Relaxed crystal structures

DyMn6Sn6 (P6/mmm), relaxed in r2SCAN:
{"group": "P6/mmm", "cell": {"a": 5.649, "c": 9.076}, "sites": [["Dy", "1a", 0, 0, 0], ["Mn", "6i", 0.5, 0, 0.247], ["Sn", "2c", "1/3", "2/3", 0], ["Sn", "2d", "1/3", "2/3", 0.5], ["Sn", "2e", 0, 0, 0.3385]]}

DyMn6Ge6 (P6/mmm), relaxed in r2SCAN:
{"group": "P6/mmm", "cell": {"a": 5.178, "c": 8.139}, "sites": [["Dy", "1a", 0, 0, 0], ["Mn", "6i", 0.5, 0, 0.2515], ["Ge", "2c", "1/3", "2/3", 0], ["Ge", "2d", "1/3", "2/3", 0.5], ["Ge", "2e", 0, 0, 0.3444]]}

LaMn6Sn6 (P6/mmm), relaxed in r2SCAN:
{"group": "P6/mmm", "cell": {"a": 5.797, "c": 9.185}, "sites": [["La", "1a", 0, 0, 0], ["Mn", "6i", 0.5, 0, 0.2476], ["Sn", "2c", "1/3", "2/3", 0], ["Sn", "2d", "1/3", "2/3", 0.5], ["Sn", "2e", 0, 0, 0.3417]]}
